Relaxed structures from a DFT study of Os on Au's site at the intrinsic stacking fault on (111) in Au (Fm-3m)

They can include metastable forms and reference structures, such as a clean host or a free molecule. Learned potentials proposed many of the starting structures, and made any amorphous part.

A guest at one site (Au131Os, net moment 1.2 μB), relaxed in r2SCAN:
132
Lattice="8.7494 -5.0515 0 0 10.1029 0 0 0 26.2413" pbc="T T T"
Au 5.833 -3.367 2.364
Au 1.458 -0.841 2.368
Au 4.374 -0.841 2.365
Au 7.291 -0.842 2.364
Au 0 1.684 2.368
Au 2.916 1.684 2.368
Au 5.833 1.684 2.364
Au 1.458 4.208 2.365
Au 4.375 4.209 2.364
Au 7.292 4.21 2.365
Au 0 6.735 2.364
Au 2.916 6.735 2.364
Au 5.839 -1.687 4.749
Au 7.291 0.842 4.744
Au 5.827 3.364 4.749
Au 1.458 5.901 4.749
Au 4.375 5.893 4.744
Au 7.292 -4.211 4.751
Au 2.917 -1.683 4.751
Au 1.458 0.842 4.753
Au 4.374 0.841 4.751
Au 0.001 3.367 4.751
Au 2.915 3.367 4.751
Au 0 8.42 4.751
Au 4.381 -2.529 7.124
Au 2.919 -0.001 7.137
Au 5.839 -0.004 7.124
Au 1.458 2.528 7.137
Au 7.285 2.522 7.124
Au 5.827 5.048 7.124
Au 0 5.058 7.124
Au 2.916 5.058 7.124
Au 8.747 5.05 7.137
Au 7.306 -2.534 7.151
Au 4.36 2.517 7.151
Au 1.458 7.595 7.151
Au 4.407 -0.86 9.492
Au 1.458 -0.813 9.542
Au 7.31 -0.846 9.516
Au 0.025 1.669 9.542
Au 2.891 1.669 9.542
Au 5.82 1.669 9.516
Au 8.743 1.702 9.516
Au 1.458 4.246 9.492
Au 4.356 4.206 9.516
Au 7.259 4.191 9.492
Au 5.846 6.721 9.516
Au 2.923 6.753 9.516
Au 7.337 -4.218 11.896
Au 5.839 -1.687 11.895
Au 2.901 -1.64 11.896
Os 1.458 0.842 11.887
Au 4.329 0.833 11.896
Au 7.291 0.842 11.898
Au 0.031 3.332 11.896
Au 2.886 3.332 11.896
Au 5.827 3.364 11.895
Au 1.458 5.9 11.895
Au 4.375 5.893 11.898
Au 0.016 8.463 11.896
Au 4.412 -0.863 14.311
Au 1.458 -0.804 14.26
Au 7.311 -0.85 14.293
Au 0.033 1.665 14.26
Au 2.884 1.665 14.26
Au 5.816 1.67 14.293
Au 8.746 1.705 14.293
Au 4.355 4.202 14.293
Au 7.254 4.188 14.311
Au 1.458 4.253 14.311
Au 5.85 6.722 14.293
Au 2.92 6.757 14.293
Au 7.297 -4.203 16.679
Au 5.831 -1.682 16.693
Au 8.746 -1.692 16.679
Au 1.458 0.842 16.689
Au 4.369 0.849 16.679
Au 7.291 0.842 16.683
Au 2.92 3.36 16.679
Au 5.835 3.369 16.693
Au 1.458 5.891 16.693
Au 4.375 5.893 16.683
Au 0.009 8.42 16.679
Au 2.908 8.42 16.679
Au 4.375 -2.527 19.068
Au 7.292 -2.526 19.071
Au 2.918 -0.001 19.066
Au 5.834 0 19.068
Au 1.458 2.528 19.066
Au 4.374 2.526 19.071
Au 7.291 2.525 19.068
Au -0.001 5.052 19.068
Au 2.917 5.052 19.068
Au 5.832 5.051 19.068
Au 8.748 5.051 19.066
Au 1.458 7.578 19.071
Au 1.458 -0.843 21.45
Au 4.374 -0.841 21.45
Au 7.293 -0.841 21.454
Au -0.001 1.684 21.45
Au 2.917 1.684 21.45
Au 5.833 1.682 21.454
Au 8.748 1.685 21.454
Au 1.458 4.208 21.45
Au 4.373 4.21 21.454
Au 7.292 4.21 21.45
Au 2.918 6.736 21.454
Au 5.833 6.734 21.454
Au 7.293 -4.21 23.839
Au 2.916 -1.682 23.839
Au 5.833 -1.684 23.834
Au 1.458 0.842 23.833
Au 4.373 0.841 23.839
Au 7.291 0.842 23.839
Au 0.002 3.366 23.839
Au 2.915 3.366 23.839
Au 5.833 3.367 23.834
Au 1.458 5.894 23.834
Au 4.375 5.893 23.839
Au 0 8.421 23.839
Au 4.376 -2.525 26.221
Au 7.292 -2.526 26.221
Au 0.001 0.001 26.223
Au 2.915 0.001 26.223
Au 5.833 -0.002 26.221
Au 1.458 2.524 26.223
Au 4.373 2.525 26.221
Au 7.289 2.526 26.221
Au 5.832 5.05 26.221
Au 0.001 5.053 26.221
Au 2.915 5.053 26.221
Au 1.458 7.579 26.221

A guest at one site (Au131Os, net moment 1.3 μB), relaxed in r2SCAN:
132
Lattice="8.7494 -5.0515 0 0 10.1029 0 0 0 26.2413" pbc="T T T"
Au 5.833 -3.368 2.36
Au 1.459 -0.841 2.37
Au 4.374 -0.841 2.37
Au 7.296 -0.845 2.366
Au 0.001 1.684 2.37
Au 2.916 1.684 2.375
Au 5.832 1.684 2.37
Au 1.459 4.209 2.37
Au 4.374 4.209 2.37
Au 7.286 4.207 2.366
Au 0 6.735 2.36
Au 2.916 6.741 2.366
Au 5.839 -1.688 4.741
Au 7.298 0.839 4.741
Au 8.743 3.363 4.741
Au 1.458 5.901 4.741
Au 4.375 5.901 4.741
Au 7.285 5.89 4.741
Au 2.916 -1.668 4.769
Au 1.456 0.841 4.759
Au 4.377 0.841 4.759
Au 0.014 3.36 4.769
Au 2.916 3.37 4.759
Au 5.819 3.36 4.769
Au 4.381 -2.509 7.134
Au 7.302 -2.54 7.134
Au 5.864 -0.018 7.11
Au 7.28 2.511 7.134
Au 0.018 5.049 7.134
Au 5.815 5.049 7.134
Au 8.719 5.034 7.11
Au 2.916 5.087 7.11
Au 1.452 7.594 7.134
Au 2.916 0.026 7.163
Au 1.481 2.513 7.163
Au 4.352 2.513 7.163
Au 5.833 -3.368 9.506
Au 1.479 -0.806 9.505
Au 4.354 -0.806 9.505
Au 7.291 -0.842 9.503
Au 0.042 1.683 9.505
Os 2.916 1.684 9.497
Au 5.791 1.683 9.505
Au 1.48 4.174 9.505
Au 4.353 4.174 9.505
Au 7.292 4.21 9.503
Au 0 6.735 9.506
Au 2.916 6.735 9.503
Au 7.307 -4.196 11.887
Au 5.813 -1.677 11.887
Au 8.714 -1.663 11.905
Au 1.488 0.859 11.855
Au 4.344 0.859 11.855
Au 7.276 0.856 11.887
Au 2.916 3.333 11.855
Au 5.869 3.388 11.905
Au 1.454 5.873 11.887
Au 4.379 5.873 11.887
Au 0.02 8.426 11.887
Au 2.916 8.378 11.905
Au 5.833 -3.368 14.294
Au 1.455 -0.834 14.287
Au 4.378 -0.834 14.287
Au 7.292 -0.842 14.3
Au 0.005 1.678 14.287
Au 2.916 1.684 14.296
Au 5.828 1.678 14.287
Au 1.466 4.208 14.287
Au 4.367 4.208 14.287
Au 7.29 4.209 14.3
Au 0 6.735 14.294
Au 2.916 6.736 14.3
Au 7.29 -4.21 16.69
Au 2.916 -1.684 16.682
Au 5.834 -1.685 16.69
Au 1.457 0.841 16.686
Au 4.375 0.841 16.686
Au 7.292 0.842 16.69
Au 0 3.368 16.682
Au 2.916 3.369 16.686
Au 5.833 3.368 16.682
Au 1.458 5.895 16.69
Au 4.375 5.895 16.69
Au -0.001 8.418 16.69
Au 4.375 -2.524 19.073
Au 7.293 -2.527 19.073
Au 0 0 19.07
Au 2.916 -0.001 19.067
Au 5.833 0 19.07
Au 1.457 2.526 19.067
Au 4.376 2.526 19.067
Au 7.29 2.524 19.073
Au 0.002 5.051 19.073
Au 2.916 5.051 19.07
Au 5.831 5.051 19.073
Au 1.458 7.579 19.073
Au 5.833 -3.368 21.457
Au 1.459 -0.84 21.456
Au 4.374 -0.84 21.456
Au 7.291 -0.842 21.453
Au 0.002 1.683 21.456
Au 2.916 1.684 21.45
Au 5.831 1.683 21.456
Au 1.46 4.208 21.456
Au 4.373 4.208 21.456
Au 7.291 4.21 21.453
Au 0 6.735 21.457
Au 2.916 6.735 21.453
Au 2.916 -1.683 23.839
Au 5.834 -1.683 23.839
Au 1.461 0.843 23.842
Au 4.372 0.843 23.842
Au 7.291 0.841 23.839
Au 0.001 3.367 23.839
Au 2.916 3.365 23.842
Au 5.832 3.367 23.839
Au 8.748 3.369 23.839
Au 1.46 5.894 23.839
Au 4.373 5.894 23.839
Au 7.292 5.892 23.839
Au 4.375 -2.524 26.222
Au 7.292 -2.526 26.222
Au 0 0 26.225
Au 2.916 0.001 26.228
Au 5.833 0 26.225
Au 1.459 2.525 26.228
Au 4.374 2.525 26.228
Au 7.29 2.525 26.222
Au 0.001 5.051 26.222
Au 2.916 5.051 26.225
Au 5.832 5.051 26.222
Au 1.458 7.579 26.222

A guest at one site (Au131Os, net moment 1.1 μB), relaxed in r2SCAN:
132
Lattice="8.7494 -5.0515 0 0 10.1029 0 0 0 26.2413" pbc="T T T"
Au 5.847 -3.376 2.388
Au 1.46 -0.843 2.379
Au 4.382 -0.845 2.36
Au 7.291 -0.834 2.36
Au 0 1.686 2.379
Au 2.902 1.675 2.388
Au 5.826 1.68 2.36
Au 1.459 4.217 2.36
Au 4.368 4.206 2.36
Au 7.289 4.209 2.379
Au 2.923 6.731 2.36
Au 0 6.752 2.388
Au 2.948 -1.702 4.729
Au 5.801 3.349 4.729
Au 0 3.404 4.729
Au 7.315 -4.223 4.784
Au 5.852 -1.687 4.753
Au 1.434 0.828 4.784
Au 4.363 0.827 4.753
Au 7.285 0.86 4.753
Au 2.898 3.365 4.753
Au 1.465 5.911 4.753
Au 4.387 5.879 4.753
Au 0 8.447 4.784
Au 7.312 -2.562 7.123
Au 4.374 -2.526 7.123
Os 0 0 7.123
Au 2.875 0 7.123
Au 5.833 0 7.123
Au 1.437 2.49 7.123
Au 4.375 2.526 7.123
Au 7.312 2.562 7.123
Au 0 5.051 7.123
Au 2.916 5.051 7.123
Au 5.875 5.052 7.123
Au 1.437 7.613 7.123
Au 5.801 -3.349 9.518
Au 7.284 -0.86 9.493
Au 1.433 -0.828 9.463
Au 4.363 -0.827 9.493
Au 0 1.655 9.463
Au 2.948 1.702 9.518
Au 5.852 1.687 9.493
Au 1.465 4.192 9.493
Au 4.387 4.224 9.493
Au 7.316 4.224 9.463
Au 0 6.699 9.518
Au 2.898 6.738 9.493
Au 7.289 -4.208 11.88
Au 2.9 -1.674 11.866
Au 5.824 -1.681 11.897
Au 1.46 0.843 11.88
Au 4.382 0.848 11.897
Au 7.293 0.833 11.897
Au 0 3.348 11.866
Au 2.925 3.371 11.897
Au 5.85 3.377 11.866
Au 1.457 5.884 11.897
Au 4.368 5.899 11.897
Au 0 8.417 11.88
Au 5.833 -3.368 14.3
Au 1.457 -0.841 14.29
Au 4.374 -0.845 14.294
Au 7.295 -0.841 14.294
Au 0 1.683 14.29
Au 2.917 1.684 14.3
Au 5.83 1.686 14.294
Au 1.455 4.211 14.294
Au 4.375 4.206 14.294
Au 7.292 4.21 14.29
Au 0 6.735 14.3
Au 2.919 6.738 14.294
Au 7.291 -4.21 16.687
Au 2.916 -1.683 16.686
Au 5.835 -1.683 16.692
Au 1.458 0.842 16.687
Au 4.374 0.839 16.692
Au 7.289 0.844 16.692
Au 0 3.367 16.686
Au 2.914 3.368 16.692
Au 5.834 3.368 16.686
Au 1.46 5.895 16.692
Au 4.375 5.891 16.692
Au 0 8.419 16.687
Au 4.375 -2.526 19.071
Au 7.293 -2.527 19.075
Au 0 0 19.069
Au 2.915 -0.001 19.075
Au 5.833 0 19.076
Au 1.456 2.525 19.075
Au 4.375 2.526 19.071
Au 7.291 2.528 19.075
Au 0 5.051 19.071
Au 2.916 5.051 19.076
Au 5.835 5.05 19.075
Au 1.458 7.579 19.075
Au 5.834 -3.368 21.457
Au 1.456 -0.841 21.46
Au 4.374 -0.843 21.457
Au 7.293 -0.841 21.457
Au 0 1.681 21.46
Au 2.916 1.683 21.457
Au 5.832 1.685 21.457
Au 1.457 4.21 21.457
Au 4.375 4.208 21.457
Au 7.293 4.211 21.46
Au 0 6.736 21.457
Au 2.918 6.736 21.457
Au 7.292 -4.21 23.847
Au 2.916 -1.684 23.843
Au 5.834 -1.685 23.841
Au 1.458 0.842 23.847
Au 4.373 0.841 23.841
Au 7.291 0.843 23.841
Au 0 3.367 23.843
Au 2.915 3.367 23.841
Au 5.833 3.368 23.843
Au 1.458 5.895 23.841
Au 4.376 5.893 23.841
Au 0 8.42 23.847
Au 4.38 -2.529 26.226
Au 7.292 -2.527 26.23
Au 0 0 26.235
Au 2.915 0 26.23
Au 5.833 0 26.22
Au 1.457 2.525 26.23
Au 4.369 2.523 26.226
Au 7.292 2.527 26.23
Au 0 5.058 26.226
Au 2.916 5.051 26.22
Au 5.834 5.051 26.23
Au 1.458 7.579 26.23

A guest at one site (Au131Os, net moment 1.1 μB), relaxed in r2SCAN:
132
Lattice="8.7494 -5.0515 0 0 10.1029 0 0 0 26.2413" pbc="T T T"
Au 2.916 0.028 0.021
Au 1.482 2.512 0.021
Au 4.351 2.512 0.021
Au 5.833 -3.368 2.36
Au 1.479 -0.806 2.36
Au 4.354 -0.806 2.36
Au 7.291 -0.842 2.361
Au 0.042 1.684 2.36
Os 2.916 1.684 2.36
Au 5.791 1.684 2.36
Au 1.479 4.173 2.36
Au 4.354 4.173 2.36
Au 7.291 4.21 2.361
Au 0 6.735 2.36
Au 2.916 6.735 2.361
Au 7.304 -4.194 4.73
Au 5.813 -1.681 4.73
Au 1.482 0.856 4.7
Au 4.351 0.856 4.7
Au 7.278 0.858 4.73
Au 2.916 3.34 4.7
Au 1.451 5.874 4.73
Au 4.382 5.874 4.73
Au 0.02 8.422 4.73
Au 8.716 -1.665 4.755
Au 5.866 3.387 4.755
Au 2.916 8.381 4.755
Au 7.284 -2.523 7.124
Au 0.015 0.009 7.095
Au 2.916 -0.002 7.104
Au 5.818 0.009 7.095
Au 8.743 0.004 7.124
Au 1.457 2.527 7.104
Au 4.376 2.527 7.104
Au 7.298 2.529 7.124
Au 2.916 5.034 7.095
Au 5.839 5.056 7.124
Au 1.458 7.57 7.124
Au 4.375 7.57 7.124
Au 5.833 -3.368 9.504
Au 1.459 -0.84 9.494
Au 4.374 -0.84 9.494
Au 7.286 -0.839 9.497
Au 0.002 1.684 9.494
Au 2.916 1.684 9.489
Au 5.831 1.684 9.494
Au 1.459 4.208 9.494
Au 4.374 4.208 9.494
Au 7.297 4.213 9.497
Au 0 6.735 9.504
Au 2.916 6.729 9.497
Au 7.291 -4.21 11.893
Au 2.916 -1.683 11.89
Au 5.834 -1.683 11.893
Au 1.459 0.842 11.889
Au 4.374 0.842 11.889
Au 7.291 0.841 11.893
Au 0.001 3.367 11.89
Au 2.916 3.367 11.889
Au 5.832 3.367 11.89
Au 1.459 5.894 11.893
Au 4.374 5.894 11.893
Au -0.001 8.419 11.893
Au 5.833 -3.368 14.304
Au 1.459 -0.84 14.301
Au 4.374 -0.84 14.301
Au 7.29 -0.841 14.298
Au 0.002 1.684 14.301
Au 2.916 1.684 14.299
Au 5.831 1.684 14.301
Au 1.459 4.208 14.301
Au 4.374 4.208 14.301
Au 7.292 4.21 14.298
Au 0 6.735 14.304
Au 2.916 6.734 14.298
Au 2.916 -1.682 16.694
Au 5.834 -1.683 16.695
Au 1.46 0.843 16.698
Au 4.373 0.843 16.698
Au 7.291 0.84 16.695
Au 0.001 3.367 16.694
Au 2.916 3.366 16.698
Au 5.832 3.367 16.694
Au 8.748 3.369 16.695
Au 1.46 5.894 16.695
Au 4.373 5.894 16.695
Au 7.292 5.892 16.695
Au 4.375 -2.524 19.078
Au 7.292 -2.526 19.078
Au 0 0 19.08
Au 2.916 0.001 19.084
Au 5.832 0 19.08
Au 1.459 2.525 19.084
Au 4.374 2.525 19.084
Au 7.29 2.525 19.078
Au 0.001 5.051 19.078
Au 2.916 5.051 19.08
Au 5.832 5.051 19.078
Au 1.458 7.579 19.078
Au 5.833 -3.368 21.456
Au 1.459 -0.84 21.467
Au 4.374 -0.84 21.467
Au 7.297 -0.845 21.463
Au 0.002 1.683 21.467
Au 2.916 1.684 21.472
Au 5.831 1.683 21.467
Au 1.46 4.208 21.467
Au 4.373 4.208 21.467
Au 7.285 4.206 21.463
Au 0 6.735 21.456
Au 2.916 6.742 21.463
Au 5.839 -1.688 23.837
Au 7.298 0.839 23.837
Au 8.743 3.363 23.837
Au 1.458 5.901 23.837
Au 4.375 5.901 23.837
Au 7.284 5.89 23.837
Au 2.916 -1.667 23.867
Au 1.456 0.841 23.858
Au 4.377 0.841 23.858
Au 0.015 3.359 23.867
Au 2.916 3.37 23.858
Au 5.818 3.359 23.867
Au 4.382 -2.507 26.232
Au 7.304 -2.542 26.232
Au 5.867 -0.019 26.207
Au 7.278 2.51 26.232
Au 0.02 5.048 26.232
Au 5.813 5.048 26.232
Au 8.716 5.032 26.207
Au 2.916 5.09 26.207
Au 1.451 7.596 26.232

A guest at one site (Au131Os, net moment 1.1 μB), relaxed in r2SCAN:
132
Lattice="8.7494 -5.0515 0 0 10.1029 0 0 0 26.2413" pbc="T T T"
Au 7.284 -0.861 2.348
Au 1.434 -0.828 2.318
Au 4.362 -0.826 2.348
Au 0 1.656 2.318
Au 5.853 1.687 2.348
Au 1.465 4.191 2.348
Au 4.388 4.225 2.348
Au 7.315 4.223 2.318
Au 2.896 6.739 2.348
Au 5.799 -3.348 2.374
Au 2.95 1.703 2.374
Au 0 6.697 2.374
Au 7.289 -4.209 4.723
Au 2.902 -1.675 4.713
Au 5.826 -1.679 4.743
Au 1.46 0.843 4.723
Au 4.382 0.845 4.743
Au 7.291 0.834 4.743
Au 0 3.351 4.713
Au 2.923 3.372 4.743
Au 5.848 3.376 4.713
Au 1.459 5.886 4.743
Au 4.368 5.897 4.743
Au 0 8.417 4.723
Au 4.369 -2.523 7.117
Au 7.292 -2.528 7.113
Au 0 0 7.108
Au 2.915 0 7.113
Au 5.833 0 7.123
Au 1.458 2.524 7.113
Au 4.38 2.529 7.117
Au 7.292 2.527 7.113
Au 0 5.045 7.117
Au 2.916 5.051 7.123
Au 5.835 5.052 7.113
Au 1.457 7.579 7.113
Au 5.834 -3.368 9.499
Au 1.457 -0.841 9.497
Au 4.374 -0.841 9.501
Au 7.291 -0.843 9.501
Au 0 1.683 9.497
Au 2.916 1.683 9.499
Au 5.834 1.684 9.501
Au 1.458 4.209 9.501
Au 4.376 4.21 9.501
Au 7.292 4.21 9.497
Au 0 6.736 9.499
Au 2.916 6.736 9.501
Au 7.293 -4.211 11.894
Au 2.916 -1.684 11.894
Au 5.832 -1.685 11.895
Au 1.457 0.841 11.894
Au 4.374 0.843 11.895
Au 7.292 0.842 11.895
Au 0 3.367 11.894
Au 2.917 3.367 11.895
Au 5.833 3.368 11.894
Au 1.457 5.893 11.895
Au 4.375 5.894 11.895
Au 0 8.421 11.894
Au 5.833 -3.368 14.304
Au 1.457 -0.841 14.304
Au 4.374 -0.843 14.303
Au 7.292 -0.842 14.303
Au 0 1.682 14.304
Au 2.916 1.684 14.304
Au 5.832 1.685 14.303
Au 1.457 4.209 14.303
Au 4.375 4.209 14.303
Au 7.293 4.211 14.304
Au 0 6.736 14.304
Au 2.917 6.736 14.303
Au 7.292 -4.21 16.702
Au 2.916 -1.683 16.699
Au 5.834 -1.684 16.697
Au 1.457 0.841 16.702
Au 4.374 0.841 16.697
Au 7.291 0.843 16.697
Au 0 3.367 16.699
Au 2.916 3.367 16.697
Au 5.834 3.368 16.699
Au 1.458 5.894 16.697
Au 4.376 5.893 16.697
Au 0 8.42 16.702
Au 4.38 -2.529 19.081
Au 7.292 -2.527 19.085
Au 0 0 19.091
Au 2.915 0 19.085
Au 5.833 0 19.075
Au 1.457 2.524 19.085
Au 4.369 2.523 19.081
Au 7.292 2.528 19.085
Au 0 5.058 19.081
Au 2.916 5.051 19.075
Au 5.835 5.051 19.085
Au 1.458 7.579 19.085
Au 5.848 -3.376 21.485
Au 1.46 -0.843 21.476
Au 4.382 -0.845 21.456
Au 7.291 -0.834 21.456
Au 0 1.686 21.476
Au 2.902 1.675 21.485
Au 5.826 1.679 21.456
Au 1.459 4.217 21.456
Au 4.368 4.206 21.456
Au 7.289 4.209 21.476
Au 2.923 6.731 21.456
Au 0 6.752 21.485
Au 2.95 -1.703 23.825
Au 5.799 3.348 23.825
Au 0 3.406 23.825
Au 7.315 -4.223 23.88
Au 5.853 -1.687 23.85
Au 1.434 0.828 23.88
Au 4.362 0.826 23.85
Au 7.284 0.861 23.85
Au 2.896 3.364 23.85
Au 1.465 5.912 23.85
Au 4.388 5.878 23.85
Au 0 8.447 23.88
Au 7.312 -2.562 26.22
Au 4.375 -2.526 26.22
Os 0 0 26.22
Au 2.875 0 26.22
Au 5.833 0 26.22
Au 1.437 2.489 26.22
Au 4.375 2.526 26.22
Au 7.312 2.562 26.22
Au 0 5.051 26.22
Au 2.916 5.051 26.22
Au 5.875 5.051 26.22
Au 1.437 7.613 26.22
